Relaxed structures: I-42d CuGaSe2(110) on F-43m BP(110)

2 cells of CuGaSe2(110) on 6 of BP(110), with [1-10] along [1-1-1]; the film is strained by +0.4% and −0.9% in the plane and +0.1% along its normal. The learned potential PET-MAD placed the film on the substrate, for up to three pairs of terminations. DFT then relaxed up to 6 Å on each side of the interface, with the rest of the substrate held and the rest of the film rigid, and the same atoms of each slab alone.

The strained slab of I-42d CuGaSe2(110) alone (24 Cu, 24 Ga and 48 Se atoms), relaxed in r2SCAN+rVV10:
96
Lattice="6.4021 4.527 0 -6.4021 9.0539 0 0 0 35.84" pbc="T T F"
Se 3.439 6.895 6.679
Se -2.963 9.159 6.679
Se 0.285 4.621 7.016
Se 0.285 11.412 7.016
Ga -2.001 4.239 7.611
Cu 1.345 6.662 7.622
Cu -5.057 8.926 7.621
Ga -2.002 11.03 7.611
Cu 4.112 6.077 8.81
Cu -2.29 8.342 8.81
Se 0.157 1.31 9.037
Ga 1.089 3.551 9.013
Se 3.503 3.667 9.041
Se -2.899 5.931 9.04
Se 0.157 8.101 9.037
Ga 1.089 10.342 9.012
Cu -2.158 4.708 10.976
Se 0.235 4.665 11.012
Ga 1.001 6.957 10.998
Se 3.428 6.974 10.963
Ga -5.401 9.22 10.998
Se -2.974 9.238 10.963
Cu -2.158 11.498 10.976
Se 0.235 11.455 11.012
Se 0.245 1.306 12.989
Cu 1.027 3.567 12.969
Se 3.421 3.552 12.954
Se -2.981 5.815 12.954
Ga 4.226 5.834 12.973
Ga -2.176 8.097 12.973
Se 0.245 8.096 12.989
Cu 1.027 10.358 12.969
Se 0.245 4.699 14.934
Se 0.245 11.49 14.934
Ga -2.176 4.701 14.952
Se 3.419 6.947 14.968
Cu 1.024 6.962 14.95
Cu -5.378 9.225 14.95
Se -2.983 9.21 14.968
Ga -2.176 11.492 14.952
Se 0.22 1.288 16.914
Ga 1.025 3.57 16.932
Se 3.446 3.57 16.948
Se -2.956 5.833 16.948
Cu 4.228 5.831 16.928
Cu -2.174 8.094 16.928
Se 0.22 8.079 16.914
Ga 1.025 10.361 16.932
Cu -2.177 4.698 18.909
Se 0.218 4.683 18.927
Ga 1.025 6.965 18.911
Se 3.446 6.963 18.893
Ga -5.377 9.228 18.911
Se -2.956 9.226 18.893
Cu -2.177 11.489 18.909
Se 0.218 11.474 18.927
Se 0.245 1.306 20.907
Cu 1.027 3.567 20.887
Se 3.421 3.552 20.873
Se -2.981 5.815 20.873
Ga 4.226 5.834 20.891
Ga -2.176 8.097 20.891
Se 0.245 8.096 20.907
Cu 1.027 10.358 20.887
Ga -2.176 4.701 22.87
Se 0.245 4.699 22.852
Se 3.419 6.947 22.886
Cu 1.024 6.962 22.868
Cu -5.378 9.225 22.868
Se -2.983 9.21 22.886
Ga -2.176 11.492 22.87
Se 0.245 11.49 22.852
Se 0.234 1.274 24.825
Ga 0.997 3.566 24.848
Se 0.234 8.065 24.825
Ga 0.997 10.356 24.848
Se 3.424 3.575 24.875
Se -2.978 5.838 24.875
Cu 4.237 5.835 24.859
Cu -2.165 8.098 24.859
Se 0.154 4.706 26.801
Ga 1.089 6.938 26.817
Se 3.497 7.046 26.807
Ga -5.313 9.202 26.817
Se -2.905 9.309 26.807
Se 0.154 11.496 26.801
Cu -2.308 4.942 27.021
Cu -2.308 11.733 27.021
Cu 1.337 3.263 28.211
Ga 4.404 5.358 28.236
Ga -1.998 7.622 28.236
Cu 1.337 10.053 28.211
Se 0.29 1.204 28.815
Se 0.29 7.994 28.815
Se 3.439 3.489 29.166
Se -2.963 5.753 29.166
